Relaxed structures from a DFT study of interstitial Si inside the layer in free-standing monolayer MoSi2N4

They can include metastable forms and reference structures, such as a clean host or a free molecule. Learned potentials proposed many of the starting structures, and made any amorphous part.

A slab (Mo36N144Si73, charge +2, net moment 2 μB), relaxed in r2SCAN+rVV10:
253
Lattice="17.3378 0 0 -8.6689 15.015 0 0 0 23" pbc="T T F"
N 1.444 0.803 7.932
N 4.409 0.786 7.908
N 15.818 0.788 7.901
N 7.245 0.825 8.049
N 12.982 0.825 8.047
N -0.015 3.339 7.967
N 2.885 3.329 8.005
N 5.778 3.33 8.048
N 14.441 3.332 8.043
N 1.443 5.909 7.953
N -5.771 13.338 8.043
N -2.871 13.328 8.05
N 5.762 13.329 8.048
N 8.66 13.338 8.041
N 10.113 0.832 8.055
N 8.668 3.335 8.055
N 11.555 3.336 8.054
N -1.444 5.844 8.051
N 4.33 5.838 8.053
N 7.221 5.837 8.055
N 10.112 5.838 8.052
N 13.003 5.838 8.054
N -2.89 8.341 8.058
N 5.778 8.339 8.058
N 8.668 8.339 8.053
N 11.558 8.34 8.053
N -0.004 8.358 8.056
N 2.892 8.356 8.056
N -4.332 10.84 8.056
N -1.443 10.842 8.058
N 1.445 10.846 8.055
N 4.333 10.841 8.057
N 7.222 10.839 8.055
N 10.114 10.842 8.052
N 0.006 13.341 8.053
N 2.884 13.341 8.052
Si -0.073 1.613 8.317
Si 2.96 1.6 8.327
Si 1.432 4.25 8.349
Si 5.806 1.655 8.513
Si 8.677 1.667 8.542
Si 11.55 1.668 8.54
Si 14.422 1.655 8.508
Si -1.465 4.177 8.52
Si 4.348 4.175 8.533
Si 7.228 4.17 8.539
Si 10.112 4.172 8.538
Si 12.995 4.171 8.537
Si -2.896 6.677 8.541
Si -0.011 6.7 8.53
Si 2.897 6.698 8.531
Si 5.782 6.674 8.542
Si 8.669 6.672 8.538
Si 11.556 6.673 8.538
Si -4.337 9.172 8.54
Si -1.45 9.181 8.545
Si 1.445 9.186 8.543
Si 4.338 9.18 8.545
Si 7.225 9.171 8.54
Si 10.113 9.171 8.537
Si -5.777 11.667 8.537
Si -2.884 11.667 8.543
Si 0.002 11.677 8.541
Si 2.888 11.677 8.541
Si 5.775 11.668 8.542
Si 8.666 11.667 8.535
Si -7.225 14.155 8.505
Si -4.31 14.157 8.511
Si -1.432 14.172 8.537
Si 1.445 14.178 8.539
Si 4.322 14.173 8.535
Si 7.2 14.161 8.507
N -0.216 1.525 10.079
N 3.111 1.511 10.096
N 1.435 4.404 10.157
N 5.791 1.661 10.262
N 8.67 1.67 10.28
N 11.559 1.671 10.279
N 14.44 1.663 10.258
Mo 1.452 2.487 10.287
N -1.437 4.169 10.262
N 4.326 4.167 10.271
N 7.218 4.169 10.279
N 10.113 4.173 10.278
N 13.008 4.171 10.277
N -2.887 6.672 10.28
N -0.001 6.688 10.277
N 2.889 6.685 10.276
N 5.775 6.67 10.281
N 8.667 6.673 10.278
N 11.559 6.673 10.277
N -4.336 9.175 10.279
N -1.447 9.177 10.284
N 1.445 9.179 10.283
N 4.337 9.176 10.284
N 7.226 9.175 10.279
N 10.114 9.177 10.277
N -5.781 11.683 10.277
N -2.89 11.676 10.282
N 0.001 11.678 10.28
N 2.891 11.678 10.28
N 5.782 11.677 10.28
N 8.672 11.683 10.276
N -7.222 14.193 10.254
N -4.32 14.172 10.264
N -1.44 14.178 10.277
N 1.446 14.181 10.278
N 4.332 14.179 10.275
N 7.214 14.176 10.259
Mo 2.91 0.001 11.502
Mo 8.672 0 11.522
Mo 11.559 0.001 11.521
Mo 14.445 0 11.515
Mo 17.325 0.01 11.497
Mo 4.343 2.494 11.507
Mo 7.223 2.5 11.52
Mo 10.115 2.505 11.521
Mo 13.008 2.502 11.517
Mo 15.892 2.496 11.499
Mo -2.884 5.002 11.52
Mo -0.004 5.025 11.52
Mo 2.891 5.021 11.523
Mo 5.774 5.002 11.524
Mo 8.668 5.005 11.521
Mo 11.56 5.005 11.521
Mo -4.335 7.507 11.522
Mo -1.445 7.511 11.526
Mo 1.445 7.516 11.529
Mo 4.333 7.509 11.527
Mo 7.224 7.507 11.523
Mo 10.113 7.508 11.521
Mo -5.781 10.012 11.521
Mo -2.892 10.01 11.524
Mo 0 10.013 11.526
Mo 2.891 10.013 11.525
Mo 5.783 10.01 11.523
Mo 8.67 10.012 11.521
Mo -7.224 12.525 11.516
Mo -4.334 12.514 11.52
Mo -1.443 12.512 11.523
Mo 1.446 12.513 11.524
Mo 4.335 12.513 11.521
Mo 7.227 12.518 11.517
Mo -2.882 15.013 11.519
Si 1.45 2.512 12.509
N 5.77 1.664 12.768
N 8.669 1.671 12.763
N 11.562 1.672 12.761
N 14.464 1.666 12.762
N -1.427 4.162 12.762
N 4.32 4.161 12.766
N 7.22 4.169 12.763
N 10.114 4.173 12.765
N 13.009 4.17 12.761
N -2.888 6.67 12.765
N 0.005 6.673 12.775
N 2.884 6.672 12.777
N 5.778 6.67 12.766
N 8.669 6.673 12.766
N 11.559 6.673 12.765
N -4.338 9.176 12.766
N -1.447 9.177 12.767
N 1.446 9.181 12.771
N 4.338 9.177 12.766
N 7.227 9.176 12.766
N 10.114 9.178 12.765
N -5.784 11.686 12.761
N -2.892 11.679 12.763
N 0 11.68 12.768
N 2.892 11.681 12.767
N 5.785 11.681 12.761
N 8.674 11.688 12.76
N -7.221 14.215 12.752
N -4.335 14.194 12.765
N -1.442 14.181 12.765
N 1.447 14.183 12.766
N 4.336 14.182 12.763
N 7.23 14.199 12.761
N -0.011 1.667 12.925
N 2.907 1.663 12.927
N 1.445 4.192 12.933
Si 5.793 1.665 14.517
Si 8.675 1.671 14.502
Si 11.556 1.672 14.501
Si 14.438 1.666 14.512
Si -1.444 4.172 14.517
Si 4.336 4.172 14.519
Si 7.227 4.173 14.505
Si 10.115 4.174 14.505
Si 13.002 4.173 14.503
Si -2.892 6.676 14.506
Si -0.002 6.689 14.525
Si 2.893 6.689 14.525
Si 5.783 6.676 14.507
Si 8.671 6.675 14.507
Si 11.558 6.675 14.506
Si -4.337 9.176 14.506
Si -1.448 9.182 14.507
Si 1.446 9.186 14.511
Si 4.34 9.182 14.506
Si 7.228 9.176 14.506
Si 10.114 9.176 14.506
Si -5.78 11.678 14.502
Si -2.888 11.676 14.503
Si 0.001 11.681 14.508
Si 2.891 11.682 14.507
Si 5.781 11.677 14.501
Si 8.671 11.678 14.501
Si -7.223 14.187 14.509
Si -4.323 14.175 14.516
Si -1.438 14.18 14.505
Si 1.447 14.183 14.506
Si 4.331 14.18 14.503
Si 7.216 14.177 14.511
Si -0.037 1.649 14.678
Si 2.929 1.649 14.681
Si 1.445 4.217 14.685
N 7.235 0.834 14.986
N 10.116 0.837 14.986
N 12.997 0.835 14.982
N 5.781 3.336 14.987
N 8.67 3.339 14.986
N 11.56 3.339 14.985
N 14.449 3.336 14.983
N -1.444 5.841 14.988
N 4.335 5.841 14.99
N 7.225 5.839 14.989
N 10.114 5.84 14.99
N 13.004 5.839 14.988
N -2.891 8.343 14.988
N 5.782 8.343 14.989
N 8.67 8.342 14.99
N 11.558 8.342 14.99
N -0.002 8.354 14.992
N 2.894 8.355 14.992
N -4.336 10.846 14.985
N -1.445 10.847 14.989
N 4.338 10.848 14.988
N 7.228 10.847 14.984
N 10.114 10.847 14.986
N 1.446 10.85 14.993
N -2.883 13.342 14.984
N 0.003 13.348 14.991
N 2.891 13.349 14.99
N 5.777 13.343 14.981
N -5.779 13.351 14.979
N 8.671 13.352 14.977
N 1.446 0.824 15.095
N 4.379 0.811 15.071
N 15.852 0.812 15.067
N -0.012 3.345 15.098
N 2.903 3.345 15.099
N 1.445 5.891 15.077

A slab (Mo36N144Si73, charge +2), relaxed in r2SCAN+rVV10:
253
Lattice="17.3378 0 0 -8.6689 15.015 0 0 0 23" pbc="T T F"
N 1.436 0.788 7.92
N 15.804 0.781 7.872
N -0.034 3.345 7.942
N 4.385 0.795 7.972
N 1.438 5.903 7.978
N 7.232 0.827 8.075
N 10.106 0.832 8.075
N 12.974 0.824 8.06
N 2.871 3.325 8.052
N 5.772 3.331 8.074
N 8.663 3.335 8.077
N 11.551 3.335 8.072
N 14.434 3.332 8.055
N -1.449 5.847 8.069
N 4.326 5.835 8.076
N 7.219 5.835 8.077
N 10.11 5.838 8.073
N 13 5.838 8.073
N -2.892 8.342 8.079
N 5.775 8.337 8.078
N 8.666 8.338 8.073
N 11.556 8.339 8.073
N -0.006 8.356 8.078
N 2.889 8.352 8.077
N -4.334 10.839 8.078
N -1.446 10.843 8.08
N 1.441 10.844 8.076
N 4.329 10.838 8.075
N 7.219 10.836 8.073
N 10.112 10.839 8.072
N -5.773 13.334 8.066
N -2.88 13.333 8.077
N -0.002 13.342 8.076
N 2.878 13.34 8.07
N 5.755 13.325 8.06
N 8.656 13.333 8.054
Si -0.083 1.611 8.294
Si 2.927 1.596 8.344
Si 1.409 4.242 8.35
Si 14.421 1.65 8.508
Si -1.473 4.177 8.527
Si -7.232 14.148 8.519
Si -4.319 14.154 8.548
Si 4.318 14.171 8.549
Si 7.195 14.164 8.508
Si 5.798 1.66 8.553
Si 8.671 1.667 8.564
Si 11.545 1.667 8.557
Si 4.346 4.176 8.569
Si 7.225 4.17 8.564
Si 10.108 4.172 8.559
Si 12.991 4.17 8.553
Si -2.9 6.678 8.561
Si -0.015 6.7 8.551
Si 2.894 6.695 8.556
Si 5.78 6.673 8.565
Si 8.667 6.671 8.56
Si 11.553 6.672 8.558
Si -4.339 9.172 8.562
Si -1.452 9.182 8.567
Si 1.443 9.184 8.566
Si 4.335 9.178 8.565
Si 7.222 9.169 8.559
Si 10.111 9.17 8.558
Si -5.779 11.664 8.56
Si -2.888 11.668 8.566
Si -0.001 11.677 8.563
Si 2.885 11.675 8.559
Si 5.771 11.666 8.558
Si 8.662 11.665 8.553
Si -1.438 14.174 8.564
Si 1.44 14.178 8.559
N -0.223 1.528 10.027
N 3.041 1.517 10.165
N 1.398 4.382 10.177
N 5.779 1.665 10.294
N 8.669 1.67 10.302
N 11.56 1.671 10.296
N 14.448 1.662 10.262
Mo 1.426 2.494 10.312
N -1.431 4.171 10.276
N 4.338 4.173 10.302
N 7.221 4.169 10.303
N 10.114 4.172 10.298
N 13.01 4.171 10.293
N -2.887 6.67 10.301
N 0.001 6.684 10.298
N 2.889 6.678 10.297
N 5.777 6.672 10.304
N 8.668 6.672 10.299
N 11.56 6.672 10.297
N -4.336 9.174 10.301
N -1.446 9.176 10.305
N 1.446 9.176 10.305
N 4.336 9.176 10.303
N 7.226 9.175 10.298
N 10.114 9.176 10.297
N -5.781 11.68 10.299
N -2.891 11.677 10.305
N -0.001 11.678 10.302
N 2.89 11.678 10.298
N 5.782 11.678 10.296
N 8.673 11.682 10.293
N -7.218 14.188 10.272
N -4.326 14.176 10.295
N -1.445 14.181 10.303
N 1.445 14.181 10.298
N 4.333 14.18 10.289
N 7.218 14.181 10.263
Mo -0.003 0.015 11.504
Mo 5.782 0.002 11.548
Mo 8.672 0.001 11.544
Mo 11.561 0.001 11.537
Mo 14.452 0.002 11.524
Mo -1.43 2.489 11.505
Mo 7.223 2.498 11.546
Mo 10.117 2.505 11.541
Mo 13.016 2.501 11.529
Mo -2.881 4.999 11.537
Mo -0.005 5.027 11.547
Mo 8.671 5.005 11.543
Mo 11.563 5.004 11.539
Mo -4.334 7.506 11.543
Mo -1.442 7.508 11.548
Mo 4.332 7.511 11.548
Mo 7.226 7.508 11.544
Mo 10.115 7.507 11.542
Mo -5.78 10.01 11.543
Mo -2.891 10.009 11.546
Mo 0 10.012 11.547
Mo 2.893 10.013 11.545
Mo 5.784 10.012 11.542
Mo 8.67 10.013 11.54
Mo -7.225 12.52 11.535
Mo -4.334 12.514 11.546
Mo -1.443 12.512 11.546
Mo 1.447 12.514 11.543
Mo 4.337 12.514 11.537
Mo 7.229 12.522 11.53
Mo -5.767 15.001 11.543
Mo 4.347 2.52 11.551
Mo 2.915 5.014 11.554
Mo 5.784 5.007 11.55
Mo 1.448 7.511 11.551
Si 1.465 2.518 12.541
N 5.774 1.668 12.801
N 8.673 1.671 12.786
N 11.569 1.672 12.776
N 14.477 1.666 12.773
N -1.417 4.159 12.779
N 4.338 4.174 12.807
N 7.227 4.17 12.788
N 10.119 4.172 12.785
N 13.015 4.167 12.778
N -2.887 6.666 12.784
N 0.008 6.673 12.8
N 2.889 6.673 12.804
N 5.781 6.676 12.789
N 8.671 6.674 12.787
N 11.561 6.671 12.785
N -4.336 9.174 12.787
N -1.446 9.176 12.788
N 1.447 9.179 12.791
N 4.339 9.18 12.787
N 7.228 9.179 12.785
N 10.114 9.178 12.785
N -5.785 11.684 12.783
N -2.891 11.678 12.787
N 0.002 11.68 12.789
N 2.894 11.682 12.785
N 5.787 11.685 12.777
N 8.672 11.689 12.777
N -7.222 14.21 12.778
N -4.334 14.19 12.797
N -1.442 14.182 12.789
N 1.45 14.183 12.785
N 4.342 14.185 12.776
N 7.237 14.205 12.773
N 0.001 1.668 12.939
N 2.91 1.666 12.954
N 1.454 4.194 12.956
Si 5.797 1.666 14.548
Si 8.679 1.671 14.526
Si 11.561 1.672 14.516
Si 14.444 1.665 14.524
Si -1.438 4.17 14.537
Si 7.232 4.173 14.53
Si 10.118 4.174 14.526
Si 13.006 4.172 14.52
Si -2.89 6.674 14.526
Si 0.002 6.689 14.55
Si 5.786 6.679 14.53
Si 8.673 6.675 14.528
Si 11.56 6.674 14.526
Si -4.335 9.175 14.528
Si -1.446 9.181 14.528
Si 1.449 9.186 14.531
Si 4.342 9.184 14.527
Si 7.229 9.178 14.526
Si 10.115 9.176 14.526
Si -5.779 11.677 14.525
Si -2.886 11.676 14.527
Si 0.004 11.682 14.529
Si 2.895 11.683 14.525
Si 5.783 11.679 14.517
Si 8.672 11.679 14.52
Si -7.222 14.186 14.536
Si -4.32 14.175 14.547
Si -1.434 14.18 14.53
Si 1.451 14.183 14.525
Si 4.336 14.182 14.516
Si 7.22 14.178 14.524
Si 4.344 4.177 14.558
Si 2.897 6.692 14.551
Si -0.031 1.65 14.693
Si 2.931 1.651 14.707
Si 1.451 4.216 14.709
N 7.24 0.833 15.014
N 10.122 0.837 15.005
N 13.003 0.836 14.994
N 5.788 3.337 15.021
N 8.675 3.339 15.01
N 11.565 3.339 15.003
N 14.453 3.335 14.998
N -1.441 5.839 15.007
N 4.339 5.847 15.023
N 7.228 5.841 15.011
N 10.117 5.84 15.01
N 13.007 5.838 15.006
N -2.888 8.341 15.008
N 5.784 8.346 15.011
N 8.672 8.343 15.011
N 11.559 8.342 15.01
N 0 8.355 15.014
N 2.897 8.358 15.016
N -4.335 10.845 15.007
N -1.442 10.846 15.01
N 7.229 10.848 15.003
N 10.114 10.847 15.006
N 1.45 10.851 15.012
N 4.341 10.851 15.006
N -5.778 13.349 15.005
N -2.879 13.341 15.012
N 0.008 13.349 15.012
N 5.781 13.346 14.995
N 2.896 13.351 15.006
N 8.67 13.351 14.997
N 1.448 0.822 15.119
N 4.38 0.811 15.099
N 15.856 0.813 15.081
N -0.008 3.344 15.119
N 2.908 3.347 15.128
N 1.448 5.891 15.102

A slab (Mo36N144Si73, net moment 2 μB), relaxed in r2SCAN+rVV10:
253
Lattice="17.3378 0 0 -8.6689 15.015 0 0 0 23" pbc="T T F"
N 1.473 0.851 7.912
N 15.865 0.851 7.913
N 0 3.409 7.893
N -5.717 13.311 7.893
N 5.717 13.311 7.893
N 8.669 13.313 7.912
N 4.344 0.831 8.029
N 7.226 0.834 8.041
N 10.111 0.834 8.041
N 12.994 0.831 8.029
N 2.891 3.347 8.029
N 5.779 3.337 8.041
N 8.669 3.337 8.039
N 11.559 3.337 8.041
N 14.446 3.347 8.029
N 4.335 5.841 8.041
N 7.224 5.839 8.039
N 10.113 5.839 8.039
N 13.002 5.841 8.041
N -1.448 5.859 8.032
N 1.448 5.859 8.032
N -2.889 8.342 8.039
N 0 8.347 8.036
N 2.889 8.342 8.039
N 5.778 8.34 8.041
N 8.669 8.342 8.041
N 11.56 8.34 8.041
N -4.319 10.832 8.032
N -1.44 10.842 8.036
N 1.44 10.842 8.036
N 4.319 10.832 8.032
N 7.216 10.838 8.029
N 10.122 10.838 8.029
N -2.871 13.34 8.032
N 0 13.346 8.039
N 2.871 13.34 8.032
Si 0 1.726 8.351
Si -7.174 14.152 8.352
Si 7.174 14.152 8.352
Si 2.898 1.674 8.504
Si 5.782 1.667 8.535
Si 8.669 1.669 8.535
Si 11.556 1.667 8.536
Si 14.439 1.674 8.504
Si -1.44 4.188 8.505
Si 1.44 4.188 8.505
Si 4.335 4.174 8.536
Si 7.224 4.171 8.535
Si 10.114 4.171 8.535
Si 13.003 4.174 8.536
Si -2.891 6.678 8.536
Si 0 6.683 8.531
Si 2.891 6.678 8.536
Si 5.78 6.673 8.535
Si 8.669 6.673 8.535
Si 11.558 6.673 8.535
Si -4.331 9.172 8.536
Si -1.444 9.177 8.533
Si 1.444 9.177 8.533
Si 4.331 9.172 8.536
Si 7.222 9.174 8.536
Si 10.116 9.174 8.535
Si -5.762 11.674 8.505
Si -2.882 11.674 8.531
Si 0 11.678 8.533
Si 2.882 11.674 8.531
Si 5.762 11.674 8.505
Si 8.669 11.668 8.503
Si -4.322 14.169 8.505
Si -1.44 14.18 8.536
Si 1.44 14.18 8.536
Si 4.322 14.169 8.505
N 0 1.921 10.084
N -7.007 14.055 10.084
N 7.006 14.055 10.084
N 2.889 1.668 10.25
N 14.449 1.668 10.25
N 8.669 11.679 10.25
N 5.777 1.666 10.27
N 8.669 1.67 10.27
N 11.561 1.666 10.27
N -1.444 4.186 10.251
N 1.444 4.186 10.251
N 4.332 4.17 10.27
N 7.223 4.171 10.269
N 10.114 4.171 10.269
N 13.006 4.17 10.27
N -2.89 6.675 10.27
N 0 6.678 10.267
N 2.89 6.675 10.27
N 5.78 6.673 10.27
N 8.669 6.674 10.269
N 11.558 6.673 10.27
N -4.333 9.175 10.27
N -1.444 9.176 10.268
N 1.444 9.176 10.268
N 4.333 9.175 10.27
N 7.223 9.179 10.27
N 10.114 9.179 10.27
N -5.766 11.672 10.251
N -2.886 11.676 10.267
N 0 11.678 10.268
N 2.886 11.676 10.267
N 5.766 11.672 10.251
N -4.323 14.173 10.251
N -1.443 14.181 10.27
N 1.443 14.181 10.27
N 4.322 14.173 10.251
Mo 0 0.001 10.37
Mo 2.9 0.001 11.499
Mo 8.669 0.001 11.513
Mo 14.437 0.001 11.499
Mo -1.451 2.512 11.499
Mo 1.451 2.512 11.499
Mo 4.329 2.5 11.511
Mo 7.222 2.502 11.513
Mo 10.115 2.502 11.513
Mo 13.009 2.5 11.511
Mo -2.882 5.006 11.511
Mo 0 5.008 11.509
Mo 2.882 5.006 11.511
Mo 5.778 5.004 11.513
Mo 8.669 5.005 11.513
Mo 11.56 5.004 11.513
Mo -4.335 7.507 11.513
Mo -1.445 7.51 11.512
Mo 1.445 7.51 11.512
Mo 4.335 7.507 11.513
Mo 7.224 7.51 11.513
Mo 10.113 7.51 11.513
Mo -5.775 10.016 11.511
Mo -2.888 10.009 11.512
Mo 0 10.01 11.512
Mo 2.888 10.009 11.512
Mo 5.775 10.016 11.511
Mo 8.669 10.016 11.511
Mo -7.22 12.503 11.499
Mo -4.332 12.511 11.509
Mo -1.443 12.512 11.512
Mo 1.443 12.512 11.512
Mo 4.332 12.511 11.509
Mo 7.219 12.503 11.499
Mo -2.893 15.009 11.511
Mo 2.893 15.009 11.511
Si 0 0 12.543
N 2.881 1.664 12.757
N 5.775 1.665 12.753
N 8.669 1.67 12.756
N 11.563 1.665 12.753
N 14.457 1.664 12.757
N -1.436 4.169 12.763
N 1.436 4.169 12.763
N 4.33 4.169 12.753
N 7.223 4.17 12.757
N 10.115 4.17 12.757
N 13.008 4.169 12.753
N -2.89 6.674 12.754
N 0 6.676 12.756
N 2.89 6.674 12.754
N 5.78 6.673 12.756
N 8.669 6.675 12.757
N 11.558 6.673 12.756
N -4.334 9.176 12.754
N -1.444 9.176 12.757
N 1.444 9.176 12.757
N 4.334 9.176 12.754
N 7.223 9.181 12.753
N 10.114 9.181 12.753
N -5.777 11.688 12.763
N -2.887 11.677 12.756
N 0 11.678 12.757
N 2.887 11.677 12.756
N 5.777 11.688 12.763
N 8.669 11.688 12.757
N -4.341 14.174 12.763
N -1.445 14.181 12.754
N 1.445 14.181 12.754
N 4.341 14.174 12.763
N 0 1.691 12.931
N -7.205 14.17 12.931
N 7.205 14.17 12.93
Si 2.888 1.668 14.5
Si 5.779 1.668 14.487
Si 8.669 1.67 14.49
Si 11.559 1.668 14.487
Si 14.45 1.668 14.5
Si -1.444 4.183 14.502
Si 1.444 4.183 14.502
Si 4.334 4.171 14.487
Si 7.224 4.171 14.491
Si 10.114 4.171 14.491
Si 13.004 4.171 14.487
Si -2.891 6.677 14.488
Si 0 6.679 14.49
Si 2.891 6.677 14.488
Si 5.78 6.673 14.49
Si 8.669 6.674 14.491
Si 11.558 6.673 14.49
Si -4.333 9.173 14.488
Si -1.444 9.176 14.491
Si 1.444 9.176 14.491
Si 4.333 9.173 14.488
Si 7.223 9.177 14.487
Si 10.114 9.177 14.487
Si -5.769 11.673 14.502
Si -2.885 11.676 14.49
Si 0 11.678 14.491
Si 2.885 11.676 14.49
Si 5.769 11.673 14.502
Si 8.669 11.68 14.5
Si -4.324 14.175 14.502
Si -1.441 14.181 14.488
Si 1.441 14.181 14.488
Si 4.324 14.175 14.502
Si 0 1.711 14.667
Si -7.187 14.16 14.667
Si 7.187 14.16 14.667
N 4.337 0.832 14.986
N 7.224 0.835 14.984
N 10.114 0.835 14.984
N 13.001 0.832 14.986
N 2.889 3.34 14.986
N 5.778 3.336 14.984
N 8.669 3.337 14.987
N 11.56 3.336 14.984
N 14.449 3.34 14.986
N 4.335 5.839 14.984
N 7.224 5.839 14.987
N 10.113 5.839 14.987
N 13.003 5.839 14.984
N -1.447 5.851 14.987
N 1.447 5.851 14.987
N -2.89 8.342 14.985
N 0 8.345 14.988
N 2.89 8.342 14.985
N 5.78 8.342 14.984
N 8.669 8.343 14.984
N 11.558 8.342 14.984
N -4.326 10.836 14.986
N -1.442 10.843 14.988
N 1.442 10.843 14.988
N 4.326 10.836 14.987
N 7.221 10.844 14.986
N 10.117 10.844 14.986
N -2.879 13.343 14.987
N 0 13.347 14.985
N 2.878 13.343 14.987
N 1.461 0.844 15.107
N 15.877 0.844 15.107
N 0 3.389 15.078
N -5.734 13.321 15.078
N 5.734 13.321 15.078
N 8.669 13.328 15.107
